Relaxed surfaces of ErP5O14 (Pnma)

Miller indices refer to the conventional cell with roughly a = 8.7 Å, b = 12.6 Å, c = 8.9 Å. A slab's termination, or an adsorbate's site, needn't be the most stable one. Unless it was free, the lattice is the bulk crystal's, which may come from another functional.

A (001) slab with H2O added as an adsorbate (4 Er, 2 H, 57 O and 20 P atoms), relaxed in r2SCAN with the first 20 atoms held:
83
Lattice="8.6973 0 0 0 12.6723 0 0 0 27.2319" pbc="T T F"
O 7.733 9.496 6.511
P 7.875 9.502 7.951
O 0.275 8.27 8.376
O 0.27 10.741 8.365
O 5.883 1.61 8.788
O 5.879 4.729 8.791
Er 4.386 3.167 8.978
O 6.876 9.503 9.034
O 4.109 7.659 9.064
O 4.112 11.339 9.065
O 2.882 1.663 9.246
O 7.357 6.643 9.229
O 7.349 12.358 9.231
O 2.879 4.666 9.263
O 1.068 0.083 9.423
O 1.079 6.261 9.434
P 0 7.393 9.598
P 8.695 11.615 9.59
P 6.551 0.875 9.901
P 6.552 5.46 9.903
P 2.071 0.961 10.285
P 2.072 5.376 10.299
P 4.258 7.221 10.43
P 4.256 11.787 10.429
O 5.444 0.119 10.774
O 7.403 1.639 10.839
O 7.4 4.69 10.84
O 5.452 6.225 10.777
O 0.008 7.983 10.947
O 0.014 11.028 10.941
O 3.001 6.443 11.049
O 2.993 12.563 11.039
O 4.671 3.167 11.106
O 1.385 1.759 11.319
O 1.381 4.585 11.334
O 4.535 8.274 11.576
O 4.535 10.743 11.584
O 2.326 9.511 11.703
Er 8.48 3.162 12.118
P 3.724 9.506 12.188
P 4.966 3.16 12.574
Er 0.216 9.514 12.597
O 6.368 3.156 13.04
O 4.15 1.93 13.17
O 4.159 4.396 13.18
O 7.305 8.099 13.379
O 7.311 10.923 13.407
O 5.687 0.103 13.697
O 5.703 6.225 13.678
O 4.01 9.499 13.653
O 8.691 1.65 13.791
O 8.674 4.678 13.779
O 3.254 6.463 13.949
O 1.277 7.962 13.866
O 1.283 11.022 13.917
O 3.237 12.55 13.97
P 4.428 0.872 14.315
P 4.441 5.469 14.306
P 6.623 7.308 14.418
P 6.618 11.706 14.446
P 2.135 7.215 14.809
P 2.137 11.79 14.85
P 8.691 1.056 15.139
P 8.692 5.282 15.12
O 7.629 6.427 15.283
O 7.612 12.601 15.307
O 1.333 0.311 15.516
O 1.344 6.015 15.48
O 5.82 8.002 15.465
O 5.818 11.001 15.488
O 4.572 1.321 15.678
O 1.82 3.177 15.732
O 4.584 5.052 15.681
Er 4.312 9.507 15.846
O 2.779 7.951 15.934
O 2.803 11.069 15.972
O 8.413 1.941 16.36
O 8.407 4.414 16.351
P 0.794 3.177 16.788
O 4.655 8.708 18.04
H 5.389 8.082 18.087
O 0.914 3.193 18.233
H 3.903 8.242 18.424

A (001) slab with H2O added as an adsorbate (4 Er, 2 H, 57 O and 20 P atoms), relaxed in r2SCAN with the first 20 atoms held:
83
Lattice="8.6973 0 0 0 12.6723 0 0 0 27.2319" pbc="T T F"
O 7.733 9.496 6.511
P 7.875 9.502 7.951
O 0.275 8.27 8.376
O 0.27 10.741 8.365
O 5.883 1.61 8.788
O 5.879 4.729 8.791
Er 4.386 3.167 8.978
O 6.876 9.503 9.034
O 4.109 7.659 9.064
O 4.112 11.339 9.065
O 2.882 1.663 9.246
O 7.357 6.643 9.229
O 7.349 12.358 9.231
O 2.879 4.666 9.263
O 1.068 0.083 9.423
O 1.079 6.261 9.434
P 0 7.393 9.598
P 8.695 11.615 9.59
P 6.551 0.875 9.901
P 6.552 5.46 9.903
P 2.07 0.961 10.285
P 2.072 5.377 10.298
P 4.259 7.221 10.43
P 4.255 11.787 10.428
O 5.443 0.119 10.774
O 7.401 1.639 10.84
O 7.402 4.691 10.839
O 5.452 6.225 10.777
O 0.012 7.983 10.946
O 0.011 11.028 10.942
O 3.001 6.443 11.049
O 2.991 12.562 11.038
O 4.674 3.181 11.104
O 1.384 1.759 11.319
O 1.382 4.585 11.334
O 4.536 8.273 11.578
O 4.532 10.742 11.582
O 2.325 9.502 11.703
Er 8.48 3.166 12.117
P 3.723 9.505 12.187
P 4.968 3.164 12.573
Er 0.219 9.505 12.599
O 6.37 3.17 13.039
O 4.169 1.914 13.149
O 4.145 4.378 13.196
O 7.316 8.065 13.353
O 7.307 10.889 13.435
O 5.706 0.094 13.702
O 5.691 6.21 13.673
O 4.007 9.506 13.652
O 8.684 1.658 13.794
O 8.684 4.684 13.777
O 3.237 6.453 13.946
O 1.288 7.99 13.911
O 1.283 11.042 13.891
O 3.255 12.544 13.96
P 4.443 0.868 14.306
P 4.429 5.464 14.31
P 6.619 7.298 14.401
P 6.626 11.697 14.463
P 2.141 7.211 14.832
P 2.143 11.793 14.832
P 0.003 1.057 15.138
P 8.685 5.283 15.122
O 7.616 6.421 15.281
O 7.633 12.59 15.309
O 5.815 8.014 15.43
O 1.351 0.322 15.499
O 1.332 6.02 15.496
O 5.82 11.016 15.518
O 4.581 1.331 15.665
O 1.824 3.182 15.743
O 4.57 5.059 15.689
Er 4.318 9.508 15.843
O 2.814 7.916 15.961
O 2.796 11.06 15.953
O 8.398 4.406 16.345
O 8.422 1.932 16.366
P 0.791 3.18 16.793
O 4.396 8.82 18.077
O 0.903 3.2 18.238
H 4.013 7.939 18.176
H 5.022 8.942 18.797

A (001) slab with NH3 added as an adsorbate (4 Er, 3 H, 1 N, 56 O and 20 P atoms), relaxed in r2SCAN with the first 20 atoms held:
84
Lattice="8.6973 0 0 0 12.6723 0 0 0 27.2319" pbc="T T F"
O 7.733 9.496 6.511
P 7.875 9.502 7.951
O 0.275 8.27 8.376
O 0.27 10.741 8.365
O 5.883 1.61 8.788
O 5.879 4.729 8.791
Er 4.386 3.167 8.978
O 6.876 9.503 9.034
O 4.109 7.659 9.064
O 4.112 11.339 9.065
O 2.882 1.663 9.246
O 7.357 6.643 9.229
O 7.349 12.358 9.231
O 2.879 4.666 9.263
O 1.068 0.083 9.423
O 1.079 6.261 9.434
P 0 7.393 9.598
P 8.695 11.615 9.59
P 6.551 0.875 9.901
P 6.552 5.46 9.903
P 2.07 0.961 10.285
P 2.072 5.377 10.299
P 4.259 7.221 10.429
P 4.256 11.787 10.428
O 5.444 0.119 10.774
O 7.403 1.639 10.839
O 7.4 4.691 10.84
O 5.452 6.224 10.777
O 0.006 7.981 10.948
O 0.015 11.027 10.941
O 3.001 6.443 11.049
O 2.993 12.564 11.039
O 4.674 3.161 11.104
O 1.385 1.76 11.318
O 1.381 4.587 11.335
O 4.537 8.274 11.574
O 4.535 10.743 11.581
O 2.326 9.509 11.698
Er 8.481 3.164 12.117
P 3.723 9.506 12.185
P 4.968 3.161 12.573
Er 0.222 9.509 12.599
O 6.369 3.156 13.039
O 4.151 1.933 13.174
O 4.162 4.401 13.169
O 7.31 8.102 13.399
O 7.316 10.925 13.399
O 4.007 9.501 13.649
O 5.69 0.104 13.693
O 5.708 6.224 13.685
O 0.001 1.653 13.789
O 8.678 4.674 13.789
O 1.286 7.967 13.883
O 1.287 11.021 13.92
O 3.258 6.461 13.955
O 3.239 12.551 13.968
P 4.432 0.871 14.314
P 4.445 5.465 14.306
P 6.624 7.306 14.432
P 6.622 11.706 14.438
P 2.145 7.214 14.822
P 2.142 11.79 14.85
P 8.695 1.057 15.135
P -0.001 5.281 15.129
O 7.632 6.424 15.294
O 7.617 12.601 15.3
O 1.336 0.312 15.515
O 1.349 6.013 15.488
O 5.816 7.994 15.479
O 5.826 11.002 15.484
O 4.578 1.313 15.68
O 4.586 5.029 15.674
O 1.827 3.171 15.752
Er 4.32 9.507 15.849
O 2.793 7.942 15.949
O 2.808 11.075 15.975
O 8.41 1.938 16.359
O 8.415 4.414 16.363
P 0.791 3.172 16.798
O 0.899 3.175 18.245
N 4.599 9.014 18.23
H 5.497 8.573 18.408
H 3.897 8.315 18.469
H 4.503 9.768 18.902

A (001) slab with NH3 added as an adsorbate (4 Er, 3 H, 1 N, 56 O and 20 P atoms), relaxed in r2SCAN with the first 20 atoms held:
84
Lattice="8.6973 0 0 0 12.6723 0 0 0 27.2319" pbc="T T F"
O 7.733 9.496 6.511
P 7.875 9.502 7.951
O 0.275 8.27 8.376
O 0.27 10.741 8.365
O 5.883 1.61 8.788
O 5.879 4.729 8.791
Er 4.386 3.167 8.978
O 6.876 9.503 9.034
O 4.109 7.659 9.064
O 4.112 11.339 9.065
O 2.882 1.663 9.246
O 7.357 6.643 9.229
O 7.349 12.358 9.231
O 2.879 4.666 9.263
O 1.068 0.083 9.423
O 1.079 6.261 9.434
P 0 7.393 9.598
P 8.695 11.615 9.59
P 6.551 0.875 9.901
P 6.552 5.46 9.903
P 2.071 0.96 10.285
P 2.072 5.376 10.299
P 4.258 7.221 10.43
P 4.256 11.786 10.429
O 5.444 0.119 10.775
O 7.404 1.638 10.838
O 7.399 4.69 10.84
O 5.451 6.223 10.777
O 0.005 7.983 10.947
O 0.012 11.028 10.942
O 3 6.443 11.049
O 2.993 12.562 11.039
O 4.672 3.161 11.105
O 1.386 1.758 11.32
O 1.381 4.585 11.334
O 4.534 8.273 11.575
O 4.536 10.741 11.581
O 2.324 9.511 11.701
Er 8.479 3.162 12.117
P 3.722 9.506 12.187
P 4.966 3.155 12.574
Er 0.218 9.507 12.598
O 6.368 3.153 13.039
O 4.155 1.92 13.168
O 4.156 4.387 13.179
O 7.301 8.095 13.391
O 7.315 10.912 13.415
O 5.701 0.102 13.703
O 5.698 6.218 13.683
O 4.009 9.5 13.65
O 8.691 1.653 13.793
O 8.671 4.674 13.782
O 3.247 6.452 13.943
O 1.275 7.954 13.865
O 1.288 11.014 13.925
O 3.252 12.533 13.969
P 4.435 0.864 14.315
P 4.435 5.461 14.306
P 6.617 7.302 14.426
P 6.625 11.7 14.451
P 2.135 7.208 14.808
P 2.146 11.784 14.851
P 0.002 1.053 15.137
P 8.688 5.278 15.123
O 7.623 6.42 15.29
O 7.629 12.591 15.307
O 1.347 0.315 15.506
O 1.34 6.011 15.483
O 5.811 7.992 15.474
O 5.826 11.003 15.5
O 4.571 1.317 15.678
O 1.828 3.175 15.745
O 4.57 5.041 15.68
O 2.783 7.94 15.932
Er 4.319 9.503 15.854
O 2.807 11.07 15.981
O 8.421 1.931 16.364
O 8.406 4.405 16.351
P 0.794 3.174 16.793
O 0.904 3.188 18.24
N 4.419 8.871 18.22
H 3.759 8.098 18.286
H 5.317 8.495 18.51
H 4.149 9.55 18.924

A (001) slab with NH3 added as an adsorbate (4 Er, 3 H, 1 N, 56 O and 20 P atoms), relaxed in r2SCAN with the first 20 atoms held:
84
Lattice="8.6973 0 0 0 12.6723 0 0 0 27.2319" pbc="T T F"
O 7.733 9.496 6.511
P 7.875 9.502 7.951
O 0.275 8.27 8.376
O 0.27 10.741 8.365
O 5.883 1.61 8.788
O 5.879 4.729 8.791
Er 4.386 3.167 8.978
O 6.876 9.503 9.034
O 4.109 7.659 9.064
O 4.112 11.339 9.065
O 2.882 1.663 9.246
O 7.357 6.643 9.229
O 7.349 12.358 9.231
O 2.879 4.666 9.263
O 1.068 0.083 9.423
O 1.079 6.261 9.434
P 0 7.393 9.598
P 8.695 11.615 9.59
P 6.551 0.875 9.901
P 6.552 5.46 9.903
P 2.07 0.961 10.285
P 2.073 5.377 10.299
P 4.259 7.221 10.429
P 4.255 11.788 10.428
O 5.443 0.12 10.774
O 7.402 1.639 10.839
O 7.401 4.691 10.84
O 5.452 6.223 10.778
O 0.006 7.981 10.948
O 0.016 11.026 10.941
O 3.001 6.443 11.049
O 2.992 12.564 11.039
O 4.674 3.167 11.105
O 1.384 1.76 11.318
O 1.381 4.586 11.335
O 4.538 8.274 11.573
O 4.534 10.743 11.58
O 2.325 9.505 11.698
Er 8.481 3.166 12.117
P 3.724 9.505 12.183
P 4.969 3.164 12.574
Er 0.223 9.508 12.601
O 6.371 3.16 13.04
O 4.155 1.932 13.171
O 4.162 4.4 13.175
O 7.312 8.1 13.402
O 7.317 10.921 13.4
O 4.009 9.501 13.647
O 5.696 0.105 13.692
O 5.707 6.225 13.689
O 0.002 1.657 13.791
O 8.685 4.675 13.79
O 1.289 7.972 13.894
O 1.29 11.024 13.916
O 3.257 6.462 13.959
O 3.246 12.55 13.968
P 4.437 0.872 14.313
P 4.445 5.465 14.311
P 6.626 7.306 14.437
P 6.625 11.706 14.439
P 2.147 7.215 14.831
P 2.145 11.791 14.848
P 0.001 1.058 15.136
P 0.002 5.28 15.132
O 7.634 6.421 15.296
O 7.623 12.598 15.299
O 1.341 0.315 15.512
O 1.35 6.014 15.495
O 5.821 7.996 15.485
O 5.827 11.005 15.485
O 4.583 1.317 15.678
O 4.586 5.029 15.679
O 1.832 3.169 15.762
Er 4.321 9.507 15.844
O 2.799 7.939 15.958
O 2.808 11.074 15.974
O 8.413 1.936 16.361
O 8.415 4.409 16.362
P 0.792 3.171 16.804
N 4.62 9.161 18.25
O 0.893 3.174 18.251
H 3.997 8.413 18.541
H 5.559 8.848 18.476
H 4.425 9.955 18.851

A (001) slab (4 Er, 56 O and 20 P atoms), relaxed in r2SCAN with the first 20 atoms held:
80
Lattice="8.6973 0 0 0 12.6723 0 0 0 27.2319" pbc="T T F"
O 7.733 9.496 6.511
P 7.875 9.502 7.951
O 0.275 8.27 8.376
O 0.27 10.741 8.365
O 5.883 1.61 8.788
O 5.879 4.729 8.791
Er 4.386 3.167 8.978
O 6.876 9.503 9.034
O 4.109 7.659 9.064
O 4.112 11.339 9.065
O 2.882 1.663 9.246
O 7.357 6.643 9.229
O 7.349 12.358 9.231
O 2.879 4.666 9.263
O 1.068 0.083 9.423
O 1.079 6.261 9.434
P 0 7.393 9.598
P 8.695 11.615 9.59
P 6.551 0.875 9.901
P 6.552 5.46 9.903
P 2.068 0.964 10.285
P 2.071 5.375 10.299
P 4.258 7.216 10.428
P 4.254 11.793 10.426
O 5.444 0.118 10.775
O 7.403 1.64 10.838
O 7.4 4.692 10.841
O 5.451 6.224 10.778
O 0.004 7.981 10.948
O 0.016 11.024 10.94
O 3 6.443 11.049
O 2.992 12.565 11.038
O 4.676 3.162 11.098
O 1.383 1.762 11.319
O 1.38 4.586 11.336
O 4.536 8.274 11.573
O 4.532 10.743 11.579
O 2.322 9.505 11.699
Er 8.478 3.166 12.128
P 3.723 9.506 12.169
P 4.966 3.166 12.568
Er 0.211 9.507 12.605
O 6.366 3.159 13.038
O 4.148 1.938 13.166
O 4.161 4.408 13.155
O 7.306 8.103 13.42
O 7.306 10.928 13.39
O 4.011 9.504 13.638
O 5.683 0.108 13.691
O 5.7 6.23 13.695
O 8.683 1.64 13.785
O 8.668 4.687 13.792
O 1.289 7.974 13.887
O 1.283 11.025 13.907
O 3.248 6.456 13.956
O 3.232 12.559 13.959
P 4.425 0.88 14.311
P 4.436 5.459 14.307
P 6.617 11.71 14.434
P 6.62 7.302 14.451
P 2.139 7.211 14.828
P 2.134 11.797 14.839
P 8.685 1.056 15.137
P 8.689 5.28 15.141
O 7.621 6.421 15.312
O 7.609 12.593 15.301
O 1.328 0.307 15.512
O 1.34 6.021 15.496
O 5.804 7.999 15.489
O 5.814 10.995 15.47
O 4.569 1.321 15.675
O 1.807 3.165 15.697
O 4.574 5.007 15.669
Er 4.301 9.504 15.76
O 2.803 7.946 15.943
O 2.811 11.069 15.951
O 8.406 1.936 16.356
O 8.418 4.407 16.368
P 0.809 3.166 16.781
O 0.954 3.157 18.221
